Relaxed structures from a DFT study of these cases:
- an O vacancy with 2 Al in place of Hf and Zr beside it near the interface of orthorhombic Hf0.5Zr0.5O2(100) on amorphous SiO2
- an O vacancy near the interface of orthorhombic Hf0.5Zr0.5O2(100) on amorphous SiO2

They can include metastable forms and reference structures, such as a clean host or a free molecule. Learned potentials proposed many of the starting structures, and made any amorphous part.

A periodic cell (Al2Hf24O173Si37Zr24, charge -2), relaxed in r2SCAN:
260
Lattice="11.3069 0 0 0.0483 11.343 0 0 0 25.8547" pbc="T T T"
O 9.701 7.999 0.018
O 11.208 10.268 0.05
O 6.747 1.063 0.144
O 2.888 5.999 0.192
O 7.275 8.844 0.246
O 9.322 1.872 0.254
O 0.36 6.793 0.321
O 4.953 7.645 0.252
O 4.902 4.132 0.396
O 2.468 10.924 0.39
Zr 2.429 1.863 0.972
Zr 9.114 4.136 0.964
Hf 1.099 4.981 0.968
Hf 3.575 9.31 1.098
Zr 11.308 8.614 1.225
Zr 4.662 5.833 1.338
Zr 6.851 10.701 1.293
Hf 5.929 2.791 1.367
Hf 8.24 7.417 1.424
Hf 10.475 0.631 1.46
O 8.814 10.757 1.737
O 4.264 1.617 1.772
O 10.92 3.694 1.829
O 6.613 6.215 1.864
O 1.879 8.458 1.885
O 7.701 3.341 2.429
O 2.039 3.446 2.421
O 5.325 10.11 2.415
O 0.955 1.119 2.475
O 8.911 5.634 2.59
O 9.917 7.953 2.582
O 6.497 1.049 2.737
O 3.22 5.617 2.701
O 4.166 7.95 2.694
O 11.051 10.264 2.704
O 0.706 6.149 2.936
O 5.299 4.065 2.991
O 7.487 8.713 2.961
O 3.024 10.752 3.047
O 9.795 1.641 3.113
Zr 4.618 0.542 3.65
Zr 0.277 2.888 3.646
Zr 7.077 5.154 3.689
Zr 2.434 7.362 3.67
Zr 9.284 9.73 3.764
Hf 7.958 1.846 4.049
Hf 5.662 8.628 4.008
Hf 1.274 10.918 4.02
Hf 3.447 4.119 4.063
Hf 10.319 6.335 4.051
O 3.508 2.026 4.461
O 10.341 4.27 4.516
O 5.836 6.566 4.474
O 1.253 8.83 4.506
O 8.091 11.135 4.518
O 0.522 1.329 5.061
O 7.308 3.596 5.07
O 9.58 8.136 5.082
O 5.069 10.383 5.056
O 1.688 3.607 5.221
O 2.765 5.86 5.157
O 8.489 5.87 5.237
O 6.187 1.339 5.325
O 3.967 8.127 5.31
O 10.741 10.423 5.292
O 4.695 4.295 5.726
O 0.203 6.564 5.724
O 6.971 8.852 5.684
O 2.479 11.122 5.744
O 9.18 2.05 5.769
Zr 2.326 1.86 6.328
Zr 9.13 4.127 6.348
Zr 0.085 8.687 6.329
Zr 6.858 10.946 6.339
Zr 4.574 6.392 6.35
Hf 8.127 7.482 6.646
Hf 10.387 0.68 6.659
Hf 5.879 2.916 6.71
Hf 1.379 5.185 6.708
Hf 3.655 9.741 6.683
O 6.435 6.272 7.128
O 1.943 8.591 7.133
O 8.71 10.86 7.134
O 4.148 1.764 7.214
O 10.98 4.015 7.181
O 0.85 1.198 7.669
O 7.66 3.466 7.731
O 3.15 5.722 7.734
O 9.91 8.011 7.668
O 5.415 10.284 7.695
O 6.521 1.219 7.95
O 2.07 3.416 7.889
O 8.784 5.745 7.858
O 4.272 8.046 7.935
O 11.065 10.296 7.876
O 9.816 1.728 8.447
O 5.25 3.984 8.431
O 0.755 6.339 8.357
O 7.526 8.591 8.351
O 3.051 10.88 8.429
Zr 4.766 0.703 9.043
Zr 0.275 2.92 9.023
Zr 6.947 5.257 8.969
Zr 2.488 7.534 8.952
Zr 9.244 9.852 8.958
Hf 10.2 6.513 9.216
Hf 1.205 10.989 9.26
Hf 7.99 1.894 9.372
Hf 3.411 4.109 9.429
Hf 5.729 8.755 9.356
O 5.707 6.658 9.716
O 1.163 8.89 9.652
O 10.291 4.406 9.806
O 8.004 11.194 9.777
O 3.589 1.994 10.227
O 1.002 1.422 10.289
O 2.794 5.955 10.27
O 9.623 8.283 10.269
O 5.154 10.513 10.296
O 7.341 3.703 10.402
O 1.554 3.862 10.374
O 8.444 6.02 10.426
O 10.656 10.714 10.479
O 6.212 1.499 10.62
O 3.926 8.29 10.648
O 11.326 6.695 10.991
O 7.012 8.912 11.019
O 9.193 2.068 11.094
O 4.713 4.391 11.052
O 2.203 10.798 11.182
Al 2.464 1.253 11.487
Zr 9.092 4.187 11.472
Zr 4.451 6.468 11.521
Zr 0.169 8.893 11.479
Zr 6.855 10.963 11.684
Hf 1.125 5.312 11.762
Al 10.081 0.485 11.909
Hf 8.285 7.566 11.886
Hf 5.875 3.013 12.051
O 6.421 6.383 12.182
O 1.822 8.338 12.331
O 10.946 3.794 12.373
Hf 3.389 9.602 12.42
O 8.589 11.14 12.445
O 2.901 5.764 12.806
O 3.531 0.563 12.871
O 1.853 2.579 12.888
O 9.933 8.297 12.888
Si 0.102 2.336 13.027
O 8.834 5.742 12.987
O 11.028 10.484 13.031
O 6.116 1.233 13.106
O 7.419 3.761 13.219
O 5.362 10.248 13.184
O 4.634 7.652 13.316
O 4.352 3.169 13.417
Si 6.151 7.187 13.625
O 7.37 8.202 13.635
O 0.624 5.827 13.678
Si 4.898 0.38 13.763
Si 10.373 9.382 14.036
Si 2.923 3.127 14.128
Si 7.841 5.088 14.117
Si 2.099 5.926 14.27
O 2.816 9.673 14.357
O 6.522 5.936 14.641
O 11.271 2.449 14.652
O 0.299 8.725 14.846
O 2.52 4.49 14.916
Si 1.874 8.741 15.25
O 9.227 9.663 15.155
O 2.384 7.177 15.253
O 4.855 0.617 15.389
O 2.806 2.071 15.364
O 8.731 4.903 15.463
O 0.392 0.174 16.018
Si 11.141 1.692 16.054
Si 4.088 1.75 16.286
O 9.555 1.587 16.429
O 9.48 7.33 16.396
O 4.981 3.119 16.477
Si 9.206 8.924 16.604
Si 9.419 5.739 16.672
O 1.757 9.354 16.787
O 10.836 5.021 17.014
O 0.559 2.607 17.195
O 7.465 2.976 17.21
Si 0.56 10.377 17.176
O 7.769 9.12 17.396
O 10.433 9.611 17.44
Si 8.723 2.111 17.705
Si 6.018 3.514 17.657
O 3.671 1.338 17.819
Si 11.097 3.767 18.022
O 6.104 5.089 18.076
O 8.641 5.533 18.068
O 0.883 11.23 18.529
O 8.157 0.864 18.562
O 9.731 3.05 18.573
Si 7.329 5.761 18.941
Si 7.065 8.883 18.861
O 5.563 2.693 18.98
O 7.283 7.336 19.242
O 5.452 9.027 19.17
Si 4.25 1.8 19.278
O 0.625 4.271 19.3
O 1.237 6.848 19.678
Si 8.449 0.043 19.918
O 7.778 9.938 19.867
Si 0.308 10.891 19.997
O 4.706 0.496 20.099
O 0.514 9.311 20.136
O 10.063 11.21 20.116
O 3.299 2.619 20.331
Si 1.128 5.371 20.344
O 7.451 5.032 20.375
O 3.069 8.678 20.372
Si 1.54 8.173 20.568
Si 4.674 8.762 20.591
O 2.61 5.039 20.867
O 0.977 0.393 21.155
O 7.948 0.906 21.172
O 5.065 4.338 21.158
Si 3.559 3.859 21.383
O 5.177 7.422 21.354
Si 4.68 0.144 21.684
Si 6.566 4.599 21.653
O 0.19 5.461 21.672
O 5.036 9.912 21.68
O 1.124 7.862 22.104
O 7.202 3.243 22.231
O 3.261 0.423 22.344
Si 7.236 1.646 22.391
O 5.75 1.025 22.513
Si 1.69 0.635 22.572
O 6.495 5.748 22.797
Si 0.481 6.559 22.846
Si 5.46 6.997 22.9
O 3.366 3.63 22.982
O 1.383 2.119 23.145
O 4.096 6.637 23.668
O 10.427 6.759 23.688
O 1.253 10.91 23.696
O 8.086 1.396 23.752
O 6.165 8.193 23.758
O 1.636 6.154 23.883
Si 2.502 2.843 24.125
Si 2.838 6.924 24.693
O 3.307 1.73 24.953
O 2.68 8.46 25.159
Si 7.94 1.901 25.267
Si 10.206 6.456 25.29
Si 5.883 8.668 25.269
Si 1.159 11.1 25.288
O 1.876 3.596 25.47
O 10.695 4.809 25.533
O 7.456 3.406 25.627
O 5.212 10.097 25.636
O 0.609 1.229 25.794
O 8.651 5.914 25.824

A periodic cell (Al2Hf24O173Si37Zr24, charge +1, net moment 1 μB), relaxed in r2SCAN:
260
Lattice="11.3069 0 0 0.0483 11.343 0 0 0 25.8547" pbc="T T T"
O 9.684 7.959 -0.002
O 11.189 10.249 0.036
O 6.731 1.038 0.14
O 2.867 5.989 0.131
O 9.303 1.832 0.25
O 4.942 7.637 0.22
O 0.342 6.747 0.302
O 7.261 8.812 0.256
O 4.874 4.081 0.406
O 2.448 10.903 0.372
Zr 2.433 1.816 0.938
Zr 9.117 4.082 0.928
Hf 1.095 4.943 0.929
Hf 3.555 9.28 1.055
Zr 11.298 8.574 1.176
Hf 5.923 2.743 1.348
Zr 4.642 5.821 1.263
Zr 6.839 10.673 1.262
Hf 10.466 0.58 1.428
Hf 8.232 7.367 1.392
O 8.806 10.703 1.738
O 4.263 1.556 1.773
O 10.921 3.652 1.822
O 6.593 6.161 1.853
O 1.864 8.411 1.879
O 7.702 3.286 2.423
O 2.039 3.382 2.433
O 5.333 10.057 2.404
O 0.942 1.059 2.473
O 3.224 5.554 2.649
O 8.901 5.575 2.583
O 9.921 7.891 2.552
O 6.502 0.994 2.733
O 4.169 7.888 2.655
O 11.045 10.203 2.688
O 0.71 6.089 2.937
O 5.306 3.975 3.016
O 7.497 8.63 2.973
O 3.017 10.688 3.031
O 9.797 1.585 3.112
Zr 4.611 0.48 3.609
Zr 0.279 2.82 3.604
Zr 7.067 5.081 3.639
Zr 2.429 7.295 3.608
Zr 9.278 9.661 3.713
Hf 7.964 1.779 4.011
Hf 3.442 4.046 4.005
Hf 10.312 6.268 4.007
Hf 5.656 8.559 3.952
Hf 1.264 10.853 3.98
O 3.489 1.951 4.456
O 10.342 4.2 4.522
O 5.834 6.494 4.476
O 1.251 8.758 4.501
O 8.099 11.066 4.517
O 5.071 10.305 5.021
O 0.516 1.257 5.071
O 7.322 3.522 5.07
O 2.765 5.777 5.119
O 9.584 8.058 5.056
O 1.679 3.531 5.213
O 8.479 5.795 5.228
O 6.184 1.266 5.311
O 3.955 8.046 5.267
O 10.725 10.352 5.287
O 4.702 4.215 5.719
O 0.181 6.477 5.734
O 6.972 8.775 5.675
O 2.47 11.047 5.725
O 9.177 1.968 5.786
Zr 2.315 1.779 6.274
Zr 9.147 4.044 6.296
Zr 4.584 6.304 6.271
Zr 0.087 8.599 6.269
Zr 6.863 10.859 6.271
Hf 10.394 0.596 6.63
Hf 5.914 2.85 6.639
Hf 8.129 7.395 6.579
Hf 3.648 9.648 6.602
Hf 1.375 5.091 6.655
O 6.438 6.197 7.14
O 1.938 8.486 7.12
O 4.17 1.713 7.159
O 10.97 3.918 7.211
O 8.705 10.781 7.161
O 9.897 7.933 7.648
O 5.402 10.201 7.624
O 0.844 1.105 7.698
O 3.154 5.615 7.692
O 7.684 3.388 7.751
O 6.571 1.129 7.938
O 2.044 3.326 7.863
O 8.792 5.656 7.851
O 4.274 7.944 7.888
O 11.08 10.194 7.87
O 7.521 8.524 8.338
O 5.304 3.893 8.425
O 0.761 6.234 8.379
O 3.041 10.786 8.364
O 9.808 1.637 8.489
Zr 4.751 0.631 8.889
Zr 6.967 5.183 8.926
Zr 2.498 7.43 8.87
Zr 9.257 9.729 8.873
Zr 0.25 2.803 8.995
Hf 10.19 6.397 9.169
Hf 1.231 10.873 9.235
Hf 7.968 1.875 9.349
Hf 3.462 3.981 9.287
Hf 5.722 8.644 9.264
O 5.687 6.557 9.722
O 1.2 8.798 9.662
O 8.026 11.14 9.83
O 10.361 4.338 9.857
O 3.532 1.895 9.981
O 2.812 5.803 10.212
O 9.574 8.15 10.221
O 5.124 10.419 10.172
O 0.904 1.262 10.395
O 1.629 3.644 10.374
O 7.388 3.625 10.442
O 8.432 5.946 10.438
O 10.662 10.541 10.464
O 6.148 1.45 10.588
O 3.838 8.134 10.633
O 4.668 4.268 11.047
O 11.329 6.589 11.023
O 6.877 8.85 10.989
O 9.328 2.047 11.146
O 2.422 10.735 11.138
Al 2.508 1.176 11.289
Zr 0.064 8.678 11.377
Zr 9.11 4.229 11.516
Hf 1.283 5.167 11.536
Zr 4.473 6.349 11.479
Al 9.94 0.428 11.644
Zr 6.494 10.932 11.607
Hf 8.221 7.61 11.872
O 8.432 10.992 11.986
Hf 5.964 3.042 12.089
O 6.4 6.34 12.203
Hf 3.284 9.365 12.383
O 10.975 4.099 12.492
O 1.594 8.363 12.469
O 3.384 1.24 12.826
O 2.628 6.049 12.79
O 9.803 8.681 12.795
O 8.864 5.879 12.999
O 4.97 10.461 13.04
O 6.022 1.246 13.095
O 7.571 3.818 13.209
O 10.612 11.141 13.184
O 1.966 3.575 13.284
O 4.589 7.627 13.292
O 4.687 3.545 13.569
Si 6.117 7.181 13.632
O 7.255 8.287 13.57
Si 4.612 0.614 13.695
Si 0.454 3.899 13.894
Si 10.177 9.794 13.983
Si 7.914 5.164 14.148
O 2.718 9.92 14.246
Si 3.3 3.675 14.327
O 0.684 5.426 14.435
Si 2.184 6.158 14.408
O 11.139 2.685 14.673
O 6.581 5.987 14.663
O 0.166 9.164 14.698
O 3.213 5.12 15.081
O 9.016 9.821 15.117
O 2.154 7.531 15.188
Si 1.71 9.103 15.185
O 4.593 0.763 15.319
O 2.866 2.585 15.445
O 8.845 4.995 15.457
O 0.322 0.396 15.976
Si 11.075 1.896 16.087
Si 4.045 1.93 16.341
O 9.454 7.468 16.344
O 9.51 1.804 16.458
O 5.096 3.166 16.529
Si 9.086 9.052 16.562
Si 9.42 5.888 16.713
O 1.626 9.627 16.733
O 10.834 5.206 17.126
O 0.567 2.81 17.159
Si 0.405 10.607 17.161
O 7.506 3.126 17.395
O 7.662 9.169 17.37
O 10.302 9.798 17.356
O 3.588 1.484 17.838
Si 8.767 2.247 17.821
Si 6.028 3.596 17.783
O 8.565 5.666 18.042
Si 11.135 3.919 18.085
O 6.046 5.173 18.179
O 0.592 0.129 18.514
O 8.3 0.922 18.596
O 9.803 3.175 18.664
Si 6.998 8.95 18.86
O 5.532 2.723 19.047
Si 7.299 5.858 18.995
O 5.388 9.07 19.157
Si 4.188 1.868 19.324
O 0.765 4.34 19.304
O 7.268 7.428 19.298
O 1.314 6.916 19.672
O 7.703 10.024 19.836
O 0.604 9.399 19.942
Si 8.444 0.077 19.961
Si 0.258 10.959 20.003
O 4.598 0.522 20.09
O 10.015 11.124 20.312
O 3.268 2.695 20.389
O 7.48 5.095 20.404
Si 1.205 5.454 20.361
O 3.069 8.76 20.483
Si 1.534 8.261 20.551
Si 4.677 8.818 20.614
O 2.663 5.142 20.953
O 0.996 0.43 21.134
O 7.891 0.987 21.15
O 5.101 4.36 21.203
O 5.193 7.464 21.342
Si 3.584 3.926 21.434
O 0.189 5.531 21.626
Si 4.666 0.183 21.681
Si 6.602 4.647 21.686
O 5.108 9.97 21.677
O 0.967 7.988 22.054
O 7.251 3.306 22.284
O 3.256 0.395 22.385
Si 7.208 1.706 22.387
O 5.701 1.135 22.481
Si 1.687 0.64 22.562
O 6.512 5.798 22.824
Si 0.424 6.639 22.794
Si 5.467 7.036 22.881
O 3.386 3.67 23.03
O 1.399 2.121 23.152
O 4.095 6.681 23.647
O 8.053 1.373 23.739
O 10.38 6.738 23.669
O 6.17 8.233 23.74
O 1.216 10.908 23.672
O 1.607 6.25 23.812
Si 2.52 2.837 24.12
Si 2.82 6.943 24.643
O 3.321 1.72 24.958
Si 7.923 1.869 25.248
O 2.655 8.467 25.164
Si 5.881 8.666 25.248
Si 10.188 6.413 25.258
Si 1.139 11.081 25.258
O 1.877 3.566 25.478
O 10.688 4.763 25.512
O 7.441 3.373 25.63
O 5.21 10.09 25.639
O 0.597 1.206 25.793
O 8.642 5.866 25.816

A periodic cell (Al2Hf24O173Si37Zr24, charge +2), relaxed in r2SCAN:
260
Lattice="11.3069 0 0 0.0483 11.343 0 0 0 25.8547" pbc="T T T"
O 9.692 7.952 0.007
O 11.195 10.25 0.048
O 2.876 5.983 0.131
O 6.743 1.028 0.165
O 4.957 7.63 0.213
O 9.31 1.825 0.269
O 0.349 6.739 0.31
O 7.272 8.806 0.265
O 4.872 4.058 0.438
O 2.456 10.893 0.383
Zr 2.453 1.81 0.941
Zr 9.127 4.072 0.936
Hf 1.103 4.934 0.926
Hf 3.562 9.257 1.032
Zr 11.306 8.569 1.177
Zr 4.651 5.818 1.253
Zr 6.846 10.659 1.277
Hf 10.477 0.574 1.442
Hf 5.938 2.727 1.373
Hf 8.242 7.356 1.396
O 4.274 1.541 1.8
O 10.932 3.644 1.84
O 8.815 10.696 1.763
O 6.601 6.144 1.862
O 1.875 8.4 1.884
O 7.72 3.273 2.448
O 5.342 10.055 2.428
O 0.951 1.054 2.504
O 2.055 3.371 2.45
O 8.913 5.563 2.59
O 4.188 7.88 2.647
O 9.931 7.884 2.558
O 3.252 5.544 2.658
O 11.061 10.193 2.699
O 6.517 0.982 2.764
O 0.727 6.079 2.948
O 7.505 8.621 2.985
O 9.811 1.571 3.141
O 5.324 3.943 3.052
O 3.024 10.683 3.073
Zr 4.618 0.467 3.624
Zr 0.292 2.812 3.611
Zr 7.075 5.064 3.641
Zr 2.449 7.285 3.596
Zr 9.288 9.655 3.717
Hf 7.978 1.763 4.033
Hf 3.454 4.031 4.009
Hf 10.323 6.258 4.003
Hf 5.662 8.553 3.955
Hf 1.268 10.851 3.997
O 3.498 1.934 4.498
O 10.35 4.188 4.543
O 5.844 6.484 4.486
O 1.262 8.75 4.501
O 8.111 11.05 4.558
O 0.526 1.254 5.124
O 7.335 3.508 5.098
O 2.78 5.765 5.125
O 9.597 8.044 5.061
O 5.085 10.297 5.055
O 1.687 3.521 5.224
O 8.484 5.784 5.226
O 3.962 8.039 5.259
O 10.722 10.348 5.296
O 6.198 1.25 5.355
O 4.709 4.195 5.743
O 0.187 6.458 5.74
O 6.978 8.765 5.695
O 9.189 1.95 5.819
O 2.462 11.031 5.769
Zr 0.121 8.58 6.244
Zr 2.324 1.77 6.288
Zr 9.151 4.037 6.288
Zr 4.596 6.296 6.263
Zr 6.879 10.843 6.297
Hf 8.136 7.375 6.57
Hf 3.666 9.63 6.609
Hf 10.416 0.585 6.657
Hf 5.915 2.837 6.659
Hf 1.397 5.083 6.651
O 6.449 6.173 7.142
O 1.966 8.439 7.112
O 4.174 1.692 7.205
O 10.974 3.899 7.236
O 8.718 10.785 7.234
O 9.918 7.919 7.644
O 3.174 5.596 7.698
O 5.419 10.191 7.673
O 0.867 1.092 7.798
O 7.692 3.381 7.777
O 8.805 5.646 7.847
O 11.144 10.157 7.838
O 2.043 3.323 7.864
O 4.307 7.924 7.879
O 6.587 1.101 7.999
O 7.541 8.504 8.348
O 0.777 6.21 8.385
O 3.065 10.72 8.395
O 9.81 1.626 8.524
O 5.309 3.864 8.456
Zr 9.35 9.64 8.825
Zr 4.737 0.616 8.92
Zr 6.97 5.191 8.929
Zr 2.524 7.407 8.861
Zr 0.226 2.831 8.987
Hf 10.209 6.361 9.166
Hf 3.458 3.959 9.288
Hf 5.733 8.634 9.268
Hf 1.258 10.84 9.263
Hf 7.956 1.942 9.356
O 5.693 6.555 9.727
O 1.221 8.77 9.658
O 10.357 4.346 9.853
O 3.432 1.828 9.993
O 8.127 11.133 9.958
O 2.811 5.773 10.212
O 9.594 8.103 10.217
O 5.124 10.411 10.247
O 1.621 3.593 10.382
O 8.427 5.936 10.435
O 10.714 10.467 10.388
O 7.359 3.639 10.459
O 6.159 1.422 10.613
O 3.854 8.119 10.617
O 0.688 1.226 10.667
O 0.032 6.558 11.04
O 6.92 8.888 10.98
O 9.34 2.13 11.113
O 4.652 4.241 11.063
O 2.401 10.744 11.14
Al 2.439 1.184 11.368
Zr 0.078 8.63 11.378
O 8.526 11.111 11.385
Al 10.273 0.597 11.46
Zr 9.103 4.236 11.53
Hf 1.296 5.133 11.547
Zr 4.466 6.333 11.485
Zr 6.475 10.899 11.648
Hf 8.229 7.598 11.861
Hf 5.958 3.039 12.12
O 6.395 6.368 12.198
O 1.634 8.34 12.44
Hf 3.303 9.366 12.374
O 10.972 4.088 12.486
O 9.76 8.76 12.736
O 2.642 6.031 12.787
O 3.395 1.225 12.852
O 8.864 5.905 13.009
O 6.041 1.23 13.12
O 4.989 10.455 13.078
O 10.439 11.239 13.088
O 7.557 3.85 13.215
O 1.957 3.567 13.295
O 4.579 7.648 13.278
O 7.238 8.34 13.535
O 4.679 3.542 13.591
Si 6.113 7.221 13.622
Si 4.621 0.612 13.733
Si 0.439 3.901 13.898
Si 10.133 9.883 13.923
Si 7.908 5.194 14.16
O 2.723 9.939 14.215
Si 3.29 3.682 14.351
O 0.669 5.439 14.404
Si 2.168 6.168 14.399
O 0.165 9.271 14.57
O 11.111 2.701 14.677
O 6.581 6.037 14.659
O 3.188 5.132 15.091
O 2.101 7.559 15.139
Si 1.681 9.138 15.134
O 9.002 9.859 15.086
O 4.598 0.773 15.348
O 2.858 2.585 15.459
O 8.838 5.017 15.461
O 0.305 0.423 15.966
Si 11.053 1.919 16.099
O 9.451 7.498 16.307
Si 4.04 1.945 16.367
O 9.491 1.821 16.472
O 5.079 3.192 16.538
Si 9.069 9.079 16.535
Si 9.417 5.923 16.71
O 1.586 9.634 16.683
O 10.831 5.24 17.12
Si 0.389 10.628 17.146
O 0.552 2.837 17.157
O 7.647 9.184 17.347
O 10.283 9.826 17.327
O 7.494 3.167 17.388
Si 8.748 2.287 17.83
Si 6.016 3.629 17.79
O 3.586 1.496 17.858
O 8.557 5.71 18.033
Si 11.128 3.953 18.085
O 6.035 5.207 18.179
O 0.609 0.124 18.504
O 8.268 0.973 18.612
O 9.792 3.217 18.662
Si 6.993 8.974 18.849
Si 7.292 5.888 18.994
O 5.527 2.752 19.052
O 5.384 9.096 19.154
Si 4.193 1.885 19.341
O 0.77 4.366 19.295
O 7.263 7.456 19.299
O 1.332 6.933 19.68
O 7.712 10.046 19.814
Si 8.44 0.103 19.959
O 0.588 9.405 19.956
Si 0.261 10.969 19.998
O 4.618 0.542 20.104
O 10.019 11.166 20.283
O 3.268 2.703 20.408
O 7.477 5.11 20.395
Si 1.212 5.47 20.362
O 3.069 8.796 20.491
Si 1.538 8.278 20.561
Si 4.679 8.84 20.614
O 2.662 5.149 20.969
O 1.001 0.432 21.136
O 7.891 0.979 21.174
O 5.103 4.372 21.214
O 5.187 7.479 21.337
Si 3.587 3.936 21.447
O 0.187 5.544 21.621
Si 4.677 0.196 21.693
Si 6.609 4.658 21.682
O 5.124 9.984 21.682
O 0.981 7.995 22.067
O 7.261 3.318 22.282
O 3.261 0.392 22.393
Si 7.21 1.718 22.398
O 5.7 1.153 22.502
Si 1.693 0.637 22.563
O 6.523 5.813 22.818
Si 0.428 6.642 22.794
Si 5.473 7.046 22.87
O 3.394 3.676 23.045
O 1.408 2.117 23.165
O 4.104 6.683 23.645
O 10.387 6.734 23.677
O 6.178 8.242 23.736
O 1.221 10.91 23.682
O 8.054 1.386 23.754
O 1.609 6.24 23.814
Si 2.531 2.833 24.125
Si 2.827 6.932 24.634
O 3.333 1.717 24.971
O 2.662 8.456 25.166
Si 5.897 8.664 25.245
Si 7.929 1.863 25.265
Si 10.197 6.406 25.262
Si 1.146 11.079 25.266
O 1.887 3.558 25.489
O 10.696 4.753 25.523
O 7.444 3.365 25.659
O 5.222 10.084 25.654
O 0.61 1.202 25.818
O 8.652 5.858 25.825
